Relaxed surfaces of MgTeO4 (P21/c)

Miller indices refer to the conventional cell with roughly a = 5.5 Å, b = 4.7 Å, c = 5.6 Å, beta = 112.6°. A slab's termination, or an adsorbate's site, needn't be the most stable one. Unless it was free, the lattice is the bulk crystal's, which may come from another functional.

A (11-1) slab (8 Mg, 32 O and 8 Te atoms), relaxed in r2SCAN:
48
Lattice="6.1694 0 0 3.0664 6.5856 0 0 0 26.8444" pbc="T T F"
O 6.065 3.033 7.092
O 3.25 3.407 7.231
Mg 7.702 3.299 8.233
O 7.56 5.43 8.216
O 1.733 1.193 8.278
Te 4.722 3.28 8.303
O 4.724 5.325 8.301
Mg 0.033 0.018 8.602
O 4.541 1.269 8.58
Te 6.158 6.573 8.629
O 6.03 3.336 9.661
O 3.156 3.422 9.752
O 6.11 6.46 10.513
O 0.165 0.053 10.605
O 1.628 1.973 11.644
Te 3.089 3.321 11.662
Mg 6.171 3.322 11.69
O 7.85 4.534 11.735
O 4.497 2.113 11.791
Te 1.528 0.023 11.875
Mg 4.648 0.04 11.875
O 4.549 4.653 11.909
O 2.964 0.01 13.035
O 0.09 0.165 13.157
O 3.013 3.203 13.687
O 6.309 3.359 13.81
O 7.79 5.301 14.936
Te 1.575 3.345 14.97
Mg 4.625 3.328 14.97
O 4.775 1.255 15.054
O 4.489 5.42 15.109
Mg 3.101 0.047 15.155
Te 6.183 0.047 15.182
O 1.475 1.395 15.201
O 2.938 3.315 16.24
O 6.229 3.494 16.331
O 9.183 6.532 17.092
O 3.243 0.032 17.184
Mg 3.07 3.35 18.242
Te 6.181 3.381 18.215
O 4.731 2.1 18.264
Te 4.55 0.088 18.541
O 7.615 4.629 18.543
Mg 1.57 0.069 18.611
O 1.37 2.175 18.566
O 4.779 4.523 18.628
O 9.089 6.547 19.613
O 3.208 0.335 19.752

A (10-1) slab (6 Mg, 24 O and 6 Te atoms), relaxed in r2SCAN:
36
Lattice="4.6745 0 0 0 6.1694 0 0 0 27.6608" pbc="T T F"
O 1.796 2.9 6.984
O 1.409 0.107 7.127
Te 2.232 1.467 8.039
Mg 2.202 4.618 8.014
O 3.355 0.151 8.764
O 3.379 2.999 8.87
O 0.824 4.474 9.477
O 1.045 1.623 9.552
Mg 4.659 6.165 10.348
Te 4.619 3.083 10.351
O 3.81 1.66 11.226
O 3.614 4.554 11.194
O 1.268 3.163 11.828
O 1.473 6.026 11.793
Mg 2.302 1.534 12.668
Te 2.299 4.618 12.67
O 3.138 3.212 13.538
O 3.324 6.076 13.52
O 0.801 1.387 14.123
O 0.987 4.693 14.141
Mg 4.639 3.066 14.992
Te 4.636 6.151 14.991
O 3.605 1.437 15.833
O 3.811 4.743 15.868
O 1.473 2.939 16.434
O 1.277 0.045 16.467
Te 2.282 1.516 17.31
Mg 2.322 4.604 17.313
O 3.382 2.977 18.108
O 3.161 0.125 18.184
O 1.042 1.6 18.791
O 1.017 4.449 18.897
Te 4.569 3.132 19.622
Mg 4.539 6.151 19.647
O 3.746 4.493 20.534
O 4.134 1.7 20.677

A (121) slab (24 Mg, 96 O and 24 Te atoms), relaxed in r2SCAN with the first 60 atoms held:
144
Lattice="9.278 0 0 0.0487 15.4805 0 0 0 25.4974" pbc="T T F"
O 3.799 0.546 10.724
O 8.413 0.837 10.703
O 3.823 8.287 10.724
O 8.437 8.577 10.703
Te 0.012 2.459 10.886
Mg 4.651 2.459 10.886
Te 0.037 10.199 10.886
Mg 4.676 10.199 10.886
O 5.503 4.371 11.047
O 5.528 12.111 11.047
O 0.889 4.081 11.068
O 0.914 11.821 11.068
O 7.854 5.714 11.466
O 7.878 13.454 11.466
O 3.19 5.772 11.752
Te 2.35 7.558 11.817
Mg 6.989 7.558 11.817
O 3.214 13.512 11.752
Te 2.374 15.298 11.817
Mg 7.013 15.298 11.817
O 1.486 1.604 11.883
O 1.51 9.344 11.883
O 6.099 1.662 12.168
O 6.124 9.402 12.168
O 8.45 3.005 12.587
O 3.786 3.295 12.566
O 8.475 10.745 12.587
O 3.81 11.036 12.566
Mg 0.024 4.917 12.749
Te 4.663 4.917 12.749
Mg 0.049 12.658 12.749
Te 4.688 12.658 12.749
O 5.541 6.539 12.931
O 0.876 6.829 12.91
O 5.565 14.279 12.931
O 0.901 14.57 12.91
O 3.203 0.432 13.329
O 3.227 8.173 13.329
O 7.817 0.49 13.614
O 7.841 8.231 13.614
Mg 2.338 2.276 13.68
Te 6.977 2.276 13.68
O 6.137 4.062 13.746
Mg 2.362 10.017 13.68
Te 7.001 10.017 13.68
O 6.161 11.803 13.746
O 1.473 4.121 14.031
O 1.497 11.861 14.031
O 8.437 5.754 14.429
O 8.462 13.494 14.429
O 3.823 5.464 14.45
O 3.848 13.204 14.45
Te 0.037 7.376 14.612
Mg 4.676 7.376 14.612
Te 0.061 15.116 14.612
Mg 4.7 15.116 14.612
O 0.889 1.258 14.794
O 5.503 1.548 14.773
O 0.914 8.998 14.794
O 5.528 9.288 14.773
O 3.954 3.592 6.768
O 8.303 9.763 6.956
O 6.875 0.797 7.212
Te 9.257 13.299 7.249
O 0.662 14.985 7.243
O 5.341 7.134 7.329
O 6.009 15.319 7.326
Mg 4.743 5.218 7.443
O 3.35 0.906 7.819
Te 2.645 2.7 7.757
O 8.087 8.717 7.75
O 3.051 8.512 8.058
Te 2.35 10.29 8.099
O 1.318 12.374 8.166
Mg 6.844 10.27 8.319
Mg 6.826 2.513 8.386
O 6.194 4.38 8.398
O 6.295 12.196 8.376
O 8.396 5.89 8.812
O 3.833 13.878 8.751
O 3.639 6.011 8.914
Te 4.584 7.649 8.937
O 8.378 13.808 8.885
Te 4.652 15.472 8.997
Mg 0.201 0.1 9.146
O 5.411 9.338 9.144
O 0.716 2.021 9.167
Mg 9.258 7.564 9.205
O 0.876 9.614 9.169
O 5.485 1.604 9.328
O 3.195 3.316 9.434
O 3.25 11.047 9.515
O 7.797 3.325 9.937
Te 7.07 5.169 9.884
O 7.898 11.066 9.87
Mg 2.404 12.87 9.894
O 6.056 6.873 10.026
Te 6.978 12.873 9.952
O 6.121 14.617 10.033
Mg 2.368 5.011 10.101
O 1.459 6.898 10.328
O 1.532 14.667 10.295
O 7.819 2.908 15.202
O 7.892 10.677 15.169
Mg 6.983 12.564 15.397
O 3.23 2.958 15.464
Te 2.373 4.702 15.545
O 3.295 10.702 15.471
Mg 6.947 4.705 15.604
O 1.453 6.509 15.627
Te 2.281 12.406 15.614
O 1.554 14.25 15.561
O 6.102 6.527 15.982
O 6.156 14.259 16.064
O 3.817 0.49 16.17
O 8.586 0.073 16.33
O 8.475 7.961 16.329
Mg 0.093 10.011 16.292
Mg 9.102 1.995 16.351
O 3.94 8.237 16.353
Te 4.699 2.103 16.5
O 0.974 3.766 16.613
Te 4.767 9.925 16.561
O 5.712 11.564 16.583
O 5.518 3.697 16.747
O 0.955 11.685 16.685
O 3.056 5.379 17.121
O 3.158 13.194 17.099
Mg 2.525 15.061 17.111
Mg 2.507 7.305 17.178
O 8.033 5.201 17.331
Te 7.001 7.284 17.398
O 6.3 9.063 17.44
O 5.952 1.188 17.679
O 1.264 8.858 17.747
Te 6.706 14.875 17.74
Mg 4.608 12.357 18.055
O 3.342 2.256 18.172
Te 0.094 4.276 18.249
O 4.01 10.441 18.168
O 2.428 1.297 18.286
O 8.689 2.59 18.254
O 1.048 7.812 18.541
O 5.397 13.983 18.729

A (001) slab (6 Mg, 24 O and 6 Te atoms), relaxed in r2SCAN:
36
Lattice="4.6745 0 0 0 5.5811 0 0 0 28.9006" pbc="T T F"
O 1.363 4.991 7.187
O 0.672 2.347 7.281
Mg 2.162 1.006 8.044
Te 0.182 3.914 8.082
O 3.797 5.364 8.639
O 3.315 2.713 8.875
O 0.989 3.97 9.83
O 1.484 1.296 9.93
Mg 4.648 0.015 10.614
Te 2.383 2.788 10.593
O 3.186 4.309 11.287
O 3.68 1.615 11.476
O 1.365 2.878 12.299
O 0.847 0.199 12.484
Te 0.04 1.718 13.171
Mg 2.36 4.502 13.166
O 3.88 3.227 13.847
O 3.381 0.542 14.036
O 1.044 1.813 14.864
O 1.543 4.708 15.054
Te 2.377 0.637 15.729
Mg 0.023 3.433 15.735
O 3.184 2.156 16.416
O 3.702 5.057 16.602
O 1.343 0.74 17.425
O 0.849 3.627 17.613
Mg 2.311 2.34 18.286
Te 0.046 5.148 18.308
O 3.821 1.059 18.971
O 3.326 3.965 19.071
O 0.977 5.222 20.026
O 1.46 2.571 20.262
Te 2.519 4.021 20.818
Mg 4.499 1.349 20.857
O 3.009 0.008 21.62
O 3.701 2.945 21.713

A (010) slab (6 Mg, 24 O and 6 Te atoms), relaxed in r2SCAN:
36
Lattice="5.5608 0 0 2.1588 5.1467 0 0 0 28.0587" pbc="T T F"
O 2.376 3.373 7.131
O 4.13 1.124 7.17
Te 3.699 2.614 8.143
Mg 7.613 5.083 8.197
O 3.96 4.296 8.923
O 5.417 1.865 9.129
O 2.619 1.812 9.525
O 6.639 4.236 9.75
Te 6.591 2.536 10.508
Mg 4.948 5.131 10.548
O 1.105 0.875 11.334
O 5.084 3.289 11.528
O 2.306 3.27 11.85
O 3.886 0.884 12.039
Te 3.828 2.542 12.862
Mg 7.7 5.111 12.851
O 3.795 4.202 13.684
O 5.36 1.797 13.867
O 2.58 1.797 14.192
O 6.575 4.202 14.374
Te 6.608 2.542 15.197
Mg 4.919 5.111 15.208
O 1.106 0.884 16.019
O 5.086 3.27 16.209
O 2.304 3.289 16.53
O 3.885 0.875 16.725
Mg 2.168 5.131 17.511
Te 3.81 2.536 17.551
O 3.859 4.236 18.309
O 5.399 1.812 18.534
O 2.636 1.865 18.93
O 6.74 4.296 19.136
Te 6.479 2.614 19.915
Mg 4.832 5.083 19.862
O 1.349 1.124 20.889
O 5.157 3.373 20.928

A (211) slab (24 Mg, 96 O and 24 Te atoms), relaxed in r2SCAN:
144
Lattice="7.2645 0 0 -1.462 19.9513 0 0 0 25.3964" pbc="T T F"
O 4.381 5.606 6.835
Mg 5.038 3.81 7.038
O 4.166 2.181 7.293
O 2.037 6.687 7.338
O 4.819 16.739 7.366
O 6.755 3.175 7.531
O 0.85 11.525 7.632
O -0.716 14.668 7.693
Mg 5.941 1.444 7.809
Te 0.136 6.619 8.043
Te 2.902 16.499 8.046
O 1.335 10.276 8.111
O 1.589 12.69 8.068
Te 3.724 6.639 8.205
O 3.822 8.521 8.23
O 4.021 19.566 8.244
Te -0.874 16.371 8.351
O -0.594 18.306 8.361
Mg 2.872 1.69 8.523
O 0.818 0.985 8.787
O 3.877 11.061 8.752
O 1.006 16.304 8.895
O 5.539 6.558 8.973
Mg 3.408 12.935 8.971
Mg -0.126 13.25 9.018
O 3.381 14.981 8.98
Mg 0.46 3.368 9.122
O 6.152 9.75 9.091
O 0.583 5.296 9.242
O 1.623 19.775 9.249
O 0.752 7.799 9.453
O 3.277 17.483 9.674
Te 4.319 9.653 9.79
O 2.319 2.968 9.949
O 3.166 6.113 9.875
Te 0.611 9.711 9.912
Te -0.236 19.47 9.906
O 5.324 13.064 9.951
Te 3.43 19.469 9.966
O 5.112 1.477 10.145
O 5.9 16.154 10.093
O 0.569 11.618 10.277
O 2.465 9.508 10.574
O 4.992 4.093 10.679
O 0.691 14.097 10.671
O 5.26 19.245 10.697
Mg 4.96 6.138 10.896
Mg 1.325 6.181 10.915
Mg 0.54 16.139 10.944
Mg 4.061 16.053 10.939
O 0.058 2.919 11.041
O 4.747 8.279 10.984
O 3.02 12.853 10.986
O 0.386 18.17 11.076
O 1.733 0.713 11.448
O 4.861 10.742 11.399
O 0.15 9.25 11.647
Te 1.868 2.669 11.748
Te 5.482 2.683 11.708
Te 4.853 12.653 11.705
O 2.935 19.196 11.725
Te 1.212 12.698 11.768
O 6.746 6.066 11.884
O 2.306 16.034 11.933
O 2.074 4.606 12.071
O 4.867 14.578 12.101
O 3.676 2.375 12.445
O -0.603 12.538 12.496
O 2.067 7.109 12.559
Mg 1.945 9.212 12.632
O 4.866 17.069 12.567
Mg 5.568 9.184 12.653
Mg 1.079 19.182 12.743
O 6.042 1.306 12.837
O 1.781 11.298 12.829
Mg 4.703 19.155 12.764
O -0.014 15.829 12.901
O 4.433 6.04 12.951
O 6.036 3.81 13.326
O 1.781 13.789 13.296
O 1.364 2.349 13.512
O 4.341 12.333 13.464
Te 6.242 5.746 13.649
Te 5.435 15.669 13.628
Te 2.628 5.732 13.688
O 3.713 9.171 13.672
Te 1.795 15.714 13.692
O -0.767 19.117 13.749
O 6.376 7.703 13.949
O 1.786 17.625 13.998
O 6.262 10.197 14.32
O 3.363 0.137 14.412
O 0.787 5.497 14.355
O 3.627 15.514 14.411
Mg 6.784 2.235 14.481
Mg 3.149 2.278 14.5
Mg 6.108 12.228 14.452
Mg 2.587 12.314 14.457
O 3.118 4.322 14.717
O 1.387 9.122 14.699
O 5.957 14.27 14.725
O 4.182 18.859 14.822
O -1.186 16.749 15.119
O 2.997 6.938 15.251
O 0.748 12.213 15.304
O 5.791 5.447 15.448
Te 3.217 8.898 15.43
O 1.323 15.303 15.445
O 4.943 2.303 15.522
Te -0.381 8.896 15.491
Te -1.228 18.656 15.485
Te 2.328 18.714 15.607
O 3.37 10.884 15.722
O 0.093 0.616 15.944
O 5.025 8.592 16.148
O 0.262 3.12 16.155
Mg 0.385 5.048 16.274
O 0.496 18.617 16.306
O 2.571 1.857 16.424
O 3.267 13.386 16.417
Mg -0.491 15.117 16.379
Mg 3.24 15.432 16.426
O 5.642 12.063 16.502
O 0.027 7.431 16.609
O 2.771 17.306 16.645
Mg 5.238 6.726 16.874
O -0.023 10.06 17.035
Te 0.257 11.996 17.046
Te 4.386 1.776 17.191
O 2.626 8.801 17.152
O 2.826 19.846 17.166
O 5.059 15.677 17.329
O 5.312 18.091 17.286
Te 0.709 1.797 17.353
Te 3.745 11.868 17.351
Mg 2.169 6.972 17.588
O 0.099 13.699 17.704
O 5.798 16.842 17.764
O 1.354 5.241 17.866
O 1.829 11.628 18.031
O 6.072 1.729 18.059
O 3.944 6.234 18.103
Mg 3.072 4.606 18.358
O 3.728 2.81 18.561

A (301) slab (16 Mg, 64 O and 16 Te atoms), relaxed in r2SCAN:
96
Lattice="4.6745 0 0 0 19.5315 0 0 0 25.9943" pbc="T T F"
O 1.66 11.681 7.325
O 4.346 2.533 7.601
Mg 2.355 9.797 7.704
Te 2.391 18.181 7.677
O 3.529 3.761 7.783
O 3.358 13.735 7.759
O 0.903 19.199 7.875
O 0.664 9.059 8.068
Te 0.013 15.142 8.18
O 3.677 1.525 8.377
Mg 0.085 5.18 8.478
O 1.689 16.521 8.451
O 3.713 10.959 8.561
O 1.573 6.434 8.779
Te 2.415 12.454 8.807
Mg 2.34 2.755 9.138
O 1.019 13.823 9.186
O 3.195 8.433 9.257
O 3.23 18.411 9.307
Mg 0.072 0.171 9.656
O 0.891 3.941 9.746
Te 0.014 9.707 9.677
O 4.009 15.626 9.82
O 1.418 11.046 9.969
O 3.712 5.645 10.112
O 1.559 1.364 10.393
Te 2.323 7.047 10.352
Mg 2.399 16.904 10.433
O 3.16 12.87 10.458
O 0.918 8.345 10.765
O 3.37 3.039 10.931
O 0.881 18.23 11.033
Mg 0.065 14.181 11.094
Te 0.034 4.409 11.328
O 3.91 10.155 11.294
O 3.735 0.384 11.591
O 1.354 5.803 11.607
O 1.577 15.505 11.711
Mg 2.362 11.463 11.76
Te 2.378 1.732 12.017
O 3.133 7.493 11.972
O 3.398 17.178 12.247
O 1.027 3.124 12.427
O 0.853 12.787 12.357
Mg 0.003 8.738 12.607
Te 0.049 18.578 12.646
O 3.878 4.847 12.915
O 3.723 14.485 12.892
O 1.385 0.439 13.102
O 1.54 10.076 13.079
Te 2.386 15.877 13.348
Mg 2.34 6.186 13.388
O 3.19 2.137 13.637
O 3.364 11.8 13.568
O 1.061 17.277 13.747
O 0.795 7.431 14.022
Te 0.04 13.192 13.977
Mg 0.025 3.461 14.234
O 3.914 18.95 14.284
O 3.691 9.121 14.388
O 1.398 14.539 14.403
O 1.573 4.769 14.701
Te 2.371 10.515 14.667
Mg 2.402 0.743 14.9
O 3.218 16.225 14.961
O 1.033 11.885 15.063
O 3.255 6.579 15.229
O 0.823 2.054 15.537
Te 4.66 7.876 15.643
O 3.896 13.56 15.602
Mg 0.062 17.552 15.562
O 1.374 9.278 15.882
O 3.755 3.878 16.026
O 3.228 10.983 16.248
O 1.672 18.829 16.174
Te 2.351 5.217 16.318
Mg 2.41 14.753 16.338
O 0.858 6.491 16.738
O 0.893 16.044 16.688
O 3.356 1.1 16.808
Mg 0.003 12.169 16.856
Te 0.078 2.469 17.187
O 3.91 8.489 17.215
O 1.375 3.965 17.433
Mg 2.422 9.744 17.517
O 4.027 17.934 17.543
O 1.34 13.399 17.618
Te 2.35 19.314 17.815
O 3.002 5.865 17.926
O 3.241 15.256 18.119
O 1.02 1.189 18.235
O 1.191 11.163 18.212
Mg 0.018 5.127 18.29
Te 0.054 16.274 18.317
O 2.009 12.391 18.393
O 3.997 3.243 18.669

A (221) slab (14 Mg, 56 O and 14 Te atoms), relaxed in r2SCAN with the first 32 atoms held:
84
Lattice="7.2801 0 0 -0.2965 12.0604 0 0 0 24.8953" pbc="T T F"
O 1.249 3.279 10.693
O 4.358 8.983 10.846
O 7.003 10.438 10.767
Te 1.991 5.087 10.969
Mg 5.631 5.087 10.969
O 6.904 1.192 11.092
O 2.733 6.896 11.246
O 3.963 11.797 11.172
O 0.241 5.707 11.641
Te 1.315 1.601 11.731
Mg 4.955 1.601 11.731
O 2.092 9.555 11.822
O 6.88 8.366 12.217
O 5.65 3.465 12.29
O 3.005 2.01 12.37
Te 0.342 10.175 12.493
Mg 3.982 10.175 12.493
O 5.255 6.279 12.616
O 2.61 4.824 12.696
O 1.084 11.984 12.769
O 5.872 10.795 13.164
O 0.739 2.582 13.345
Mg 3.306 6.688 13.255
Te 6.946 6.688 13.255
O 5.527 1.393 13.74
O 4.001 8.553 13.814
O 1.356 7.098 13.894
Mg 2.63 3.202 14.017
Te 6.27 3.202 14.017
O 3.606 11.366 14.14
O 0.961 9.911 14.219
O 7.012 5.011 14.293
O 7.033 6.379 7.104
Te 5.787 10.559 7.219
Mg 1.648 1.079 7.411
O 4.425 4.852 7.436
O 0.206 11.202 7.49
O 3.347 0.251 7.651
Te 5.293 6.741 7.683
O 2.589 2.926 8.001
O 0.053 1.708 8.109
O 5.956 8.919 8.074
Mg 1.227 6.915 8.233
O 3.106 7.638 8.558
Te 4.231 3.466 8.714
Mg 0.508 3.417 8.779
O 5.193 11.399 8.843
O 1.364 5.248 9.226
O 2.601 10.258 9.162
Mg 7.245 0.144 9.447
O 5.947 3.869 9.355
Te 3.367 11.969 9.436
O 5.667 6.671 9.511
O 4.421 1.774 9.683
O 0.893 8.174 9.695
O 1.919 0.644 10.049
Te 2.665 8.578 10.146
Mg 6.25 8.58 10.194
O 3.72 4.466 10.28
O 4.475 3.743 14.708
O 6.365 7.687 14.812
Mg 1.705 11.697 14.809
Te 5.285 11.728 14.849
O 2.554 1.631 15.156
O 4.013 6.313 15.29
O 0.032 0.121 15.402
Mg 1.168 8.297 15.506
Te 4.595 8.338 15.562
O 6.882 3.066 15.774
O 5.394 10.089 15.855
O 2.205 4.479 15.99
Te 4.023 4.686 16.313
Mg 0.165 5.029 16.342
O 5.055 0.783 16.43
O 2.967 8.593 16.362
Mg 7.073 1.437 16.832
O 2.366 11.62 16.846
Te 3.034 1.349 16.9
O 0.497 6.913 16.886
O 5.538 5.055 17.232
O 5.541 7.775 17.285
O 4 2.966 17.385
O 6.925 7.99 17.369
O 1.475 1.865 17.774
